Relaxed point defects in Ga3Al5O12 (R3c)

Each is one defect in a periodic cell, named by the atoms that it adds and removes. Nearby atoms may have rearranged, and its site needn't be the most stable one. Unless it was free, the lattice is the bulk crystal's, which may come from another functional.

One interstitial K atom (Al20Ga12KO48, charge +1), loosely relaxed in r2SCAN:
81
Lattice="-4.8455 -8.3926 0 -9.6909 0 0 0 -5.595 -8.7656" pbc="T T T"
K -9.693 -5.61 -8.659
Al -12.02 -12.563 -8.487
Al -7.334 -12.521 -8.493
Al -9.721 -8.494 -8.484
Al -4.846 -8.394 -8.522
O -10.419 -12.423 -7.65
O -13.105 -11.292 -7.667
O -8.261 -11.208 -7.652
O -8.077 -8.178 -7.672
O -5.787 -7.064 -7.653
O -3.044 -5.706 -7.669
O -10.393 -9.95 -7.65
O -5.526 -9.869 -7.648
O -3.229 -8.244 -7.649
O -5.789 -12.403 -7.392
O -10.59 -7.22 -7.384
O -7.847 -5.56 -7.382
Ga -12.138 -9.812 -6.88
Ga -7.278 -9.758 -6.883
Ga -4.812 -5.605 -6.884
Al -9.684 -5.587 -6.412
Al -9.691 -11.191 -6.327
Al -4.894 -11.172 -6.315
Al -7.231 -6.956 -6.316
Al -2.409 -7.044 -6.315
O -11.325 -11.048 -5.466
O -8.752 -9.845 -5.467
O -3.935 -9.835 -5.473
O -6.55 -8.455 -5.478
O -4.05 -6.879 -5.478
O -4.15 -4.282 -5.466
O -6.503 -11 -5.403
O -11.449 -8.524 -5.399
O -6.274 -5.652 -5.401
O -8.854 -6.806 -5.341
O -1.466 -5.71 -5.344
O -9.059 -4.259 -5.339
Al -4.845 -8.39 -4.784
Ga -9.704 -8.408 -4.676
Ga -7.246 -4.199 -4.674
Ga -2.43 -4.176 -4.674
Al -12.102 -9.812 -4.152
Al -7.291 -9.79 -4.156
Al -4.831 -5.576 -4.156
Al -9.692 -5.595 -3.95
O -5.612 -9.642 -3.382
O -13.07 -8.427 -3.385
O -5.546 -7.106 -3.383
O -8.258 -8.472 -3.279
O -3.207 -5.4 -3.277
O -7.916 -2.919 -3.278
O -10.498 -9.698 -3.212
O -10.371 -7.099 -3.197
O -8.053 -5.433 -3.194
O -10.652 -4.255 -3.195
O -5.735 -4.246 -3.215
O -3.147 -2.847 -3.215
Ga -12.125 -6.967 -2.53
Ga -7.287 -7.017 -2.535
Ga -9.661 -2.799 -2.533
Al -4.845 -2.8 -2.452
Al -4.843 -8.391 -2.281
Al -9.715 -8.386 -1.941
Al -7.261 -4.222 -1.94
Al -2.405 -4.179 -1.939
O -6.591 -8.304 -1.283
O -3.904 -6.928 -1.281
O -8.883 -1.543 -1.299
O -4.022 -3.973 -1.082
O -6.274 -2.925 -1.084
O -4.24 -1.496 -1.084
O -11.364 -8.23 -1.026
O -8.796 -7.024 -1.022
O -11.376 -5.655 -1.023
O -6.572 -5.722 -1.028
O -8.903 -4.102 -1.023
O -1.446 -2.826 -1.026
Ga -7.2 -1.472 -0.355
Ga -4.817 -5.503 -0.347
Ga -2.52 -1.421 -0.35
Al -9.691 -5.596 -0.243

One interstitial K atom (Al20Ga12KO48, charge -1), loosely relaxed in r2SCAN:
81
Lattice="-4.8455 -8.3926 0 -9.6909 0 0 0 -5.595 -8.7656" pbc="T T T"
K -12.136 -9.798 -8.574
Al -12.158 -12.702 -8.523
Al -7.253 -12.598 -8.516
Al -9.603 -8.39 -8.539
Al -4.916 -8.311 -8.541
O -10.525 -12.383 -7.673
O -13.238 -11.571 -7.66
O -10.017 -9.917 -7.718
O -3.407 -7.907 -7.689
O -5.848 -7.011 -7.652
O -5.708 -12.545 -7.582
O -8.156 -11.317 -7.644
O -5.463 -9.866 -7.65
O -8.004 -8.245 -7.645
O -10.616 -7.094 -7.614
O -8.035 -5.747 -7.626
O -3.094 -5.583 -7.584
Ga -7.253 -9.82 -6.913
Ga -4.848 -5.576 -6.909
Al -9.716 -5.621 -6.841
Al -9.718 -11.136 -6.363
Al -4.811 -11.22 -6.35
Ga -12.178 -9.742 -6.273
Al -7.269 -7.008 -6.349
Al -2.477 -7.024 -6.344
O -6.467 -11.019 -5.48
O -8.901 -6.83 -5.481
O -6.335 -5.669 -5.462
O -1.444 -5.701 -5.494
O -4.212 -4.278 -5.482
O -8.729 -9.838 -5.446
O -6.539 -8.459 -5.431
O -4.101 -6.899 -5.399
O -9.019 -4.331 -5.449
O -11.189 -11.059 -5.183
O -4.068 -9.928 -5.137
O -11.488 -8.313 -5.104
Ga -2.432 -4.213 -4.876
Ga -9.664 -8.377 -4.664
Ga -7.267 -4.22 -4.67
Al -4.895 -8.381 -4.578
Al -7.277 -9.789 -4.172
Al -9.685 -5.604 -4.162
Al -4.866 -5.595 -4.171
Al -12.1 -9.785 -3.862
O -3.201 -5.458 -3.362
O -10.645 -4.231 -3.376
O -8.203 -8.465 -3.254
O -5.527 -7.083 -3.27
O -8.069 -5.448 -3.264
O -3.188 -2.877 -3.335
O -5.687 -9.572 -3.244
O -13.121 -8.462 -3.178
O -10.298 -7.074 -3.227
O -5.781 -4.272 -3.222
O -7.937 -2.906 -3.168
O -10.462 -9.672 -3.142
Ga -12.083 -6.983 -2.527
Ga -7.273 -6.994 -2.497
Ga -9.708 -2.779 -2.544
Al -4.853 -2.819 -2.47
Al -2.428 -4.184 -2.241
Al -7.264 -4.213 -1.95
Al -9.681 -8.381 -1.943
Al -4.86 -8.392 -1.931
O -4.159 -4.07 -1.278
O -1.469 -2.755 -1.254
O -11.269 -5.726 -1.242
O -6.468 -8.211 -1.053
O -3.883 -7.073 -1.12
O -6.603 -5.691 -1.054
O -8.89 -4.089 -1.109
O -6.312 -2.869 -1.072
O -9.018 -1.486 -1.051
O -4.189 -1.504 -1.145
O -11.315 -8.249 -1.044
O -8.755 -7.047 -1.031
Al -9.612 -5.597 -0.272
Ga -4.869 -5.648 -0.31
Ga -7.279 -1.405 -0.314
Ga -2.454 -1.347 -0.311

One interstitial K atom (Al20Ga12KO48, atomic moments summing to 1.1 μB), loosely relaxed in r2SCAN:
81
Lattice="-4.8455 -8.3926 0 -9.6909 0 0 0 -5.595 -8.7656" pbc="T T T"
K -12.121 -9.807 -8.597
Al -12.16 -12.706 -8.496
Al -7.257 -12.599 -8.529
Al -9.596 -8.383 -8.526
Al -4.913 -8.314 -8.519
O -10.518 -12.376 -7.677
O -8.167 -11.308 -7.652
O -10.054 -9.894 -7.657
O -5.471 -9.881 -7.658
O -5.692 -12.541 -7.597
O -13.196 -11.532 -7.579
O -8.002 -8.242 -7.642
O -3.392 -7.988 -7.597
O -10.624 -7.087 -7.623
O -5.841 -7.011 -7.646
O -8.036 -5.744 -7.618
O -3.104 -5.612 -7.609
Ga -7.252 -9.81 -6.906
Ga -4.86 -5.57 -6.901
Al -9.714 -5.632 -6.836
Al -9.684 -11.147 -6.36
Al -4.855 -11.254 -6.348
Ga -12.204 -9.771 -6.305
Al -7.269 -7.007 -6.343
Al -2.485 -6.983 -6.336
O -6.473 -11.022 -5.478
O -8.907 -6.835 -5.481
O -6.339 -5.662 -5.458
O -1.451 -5.697 -5.496
O -4.209 -4.276 -5.484
O -8.722 -9.845 -5.437
O -6.537 -8.457 -5.43
O -4.098 -6.88 -5.389
O -9.032 -4.338 -5.44
O -11.239 -11.039 -5.269
O -4.044 -9.893 -5.238
O -11.48 -8.382 -5.231
Ga -2.435 -4.211 -4.862
Ga -9.659 -8.384 -4.668
Ga -7.279 -4.222 -4.668
Al -4.891 -8.365 -4.587
Al -7.271 -9.786 -4.164
Al -9.688 -5.609 -4.156
Al -4.868 -5.59 -4.164
Al -12.091 -9.781 -3.868
O -3.203 -5.455 -3.357
O -10.644 -4.23 -3.376
O -5.652 -9.577 -3.275
O -10.325 -7.104 -3.263
O -5.52 -7.08 -3.26
O -8.078 -5.446 -3.253
O -3.189 -2.873 -3.33
O -10.454 -9.683 -3.154
O -8.202 -8.47 -3.242
O -13.102 -8.449 -3.2
O -5.791 -4.246 -3.248
O -7.948 -2.897 -3.19
Ga -12.082 -6.974 -2.505
Ga -7.272 -6.994 -2.496
Ga -9.71 -2.78 -2.53
Al -4.852 -2.823 -2.457
Al -2.427 -4.179 -2.258
Al -9.676 -8.389 -1.936
Al -4.852 -8.385 -1.931
Al -7.272 -4.208 -1.947
O -11.252 -5.716 -1.255
O -4.157 -4.079 -1.276
O -1.478 -2.748 -1.256
O -6.463 -8.214 -1.057
O -3.875 -7.061 -1.083
O -6.605 -5.686 -1.059
O -8.897 -4.08 -1.081
O -6.308 -2.868 -1.074
O -9.013 -1.482 -1.054
O -4.18 -1.513 -1.102
O -11.314 -8.247 -1.043
O -8.759 -7.048 -1.036
Al -9.614 -5.602 -0.267
Ga -4.878 -5.639 -0.302
Ga -7.274 -1.405 -0.314
Ga -2.442 -1.348 -0.294
